Relaxed crystal structures

PrBr3 (P63/m), relaxed in r2SCAN+rVV10:
{"group": "P6_3/m", "cell": {"a": 7.945, "c": 4.434}, "sites": [["Pr", "2c", "1/3", "2/3", 0.25], ["Br", "6h", 0.3842, 0.086, 0.25]]}

PrAcI6 (P-6), relaxed in r2SCAN+rVV10:
{"group": "P-6", "cell": {"a": 8.846, "c": 4.769}, "sites": [["Pr", "1c", "1/3", "2/3", 0], ["Ac", "1f", "2/3", "1/3", 0.5], ["I", "3j", 0.3765, 0.0815, 0], ["I", "3k", 0.608, 0.908, 0.5]]}

TlPrI6 (P2/m), relaxed in r2SCAN+rVV10:
{"group": "P2/m", "cell": {"a": 11.56, "b": 4.54, "c": 7.168, "beta": 108.2}, "sites": [["Pr", "1a", 0, 0, 0], ["Tl", "1e", 0.5, 0.5, 0], ["I", "2m", 0.2486, 0, 0.9081], ["I", "2n", 0.1017, 0.5, 0.3124], ["I", "2m", 0.588, 0, 0.406]]}

KPrI6 (P2/m), relaxed in r2SCAN+rVV10:
{"group": "P2/m", "cell": {"a": 11.57, "b": 4.567, "c": 7.173, "beta": 108.17}, "sites": [["Pr", "1a", 0, 0, 0], ["K", "1e", 0.5, 0.5, 0], ["I", "2m", 0.2487, 0, 0.9094], ["I", "2n", 0.1007, 0.5, 0.3109], ["I", "2m", 0.5882, 0, 0.4058]]}

PrAcI6 (P-6), relaxed in r2SCAN:
{"group": "P-6", "cell": {"a": 9.013, "c": 4.74}, "sites": [["Pr", "1c", "1/3", "2/3", 0], ["Ac", "1f", "2/3", "1/3", 0.5], ["I", "3j", 0.3808, 0.0844, 0], ["I", "3k", 0.6036, 0.9054, 0.5]]}

Pb2PrI7 (P-1), relaxed in r2SCAN+rVV10:
{"group": "P-1", "cell": {"a": 7.896, "b": 7.819, "c": 7.654, "alpha": 98.76, "beta": 100.93, "gamma": 99.35}, "sites": [["Pr", "1a", 0, 0, 0], ["Pb", "2i", 0.4191, 0.7119, 0.8338], ["I", "2i", 0.9368, 0.209, 0.3574], ["I", "2i", 0.3555, 0.9278, 0.2218], ["I", "2i", 0.2045, 0.3494, 0.924], ["I", "1h", 0.5, 0.5, 0.5]]}
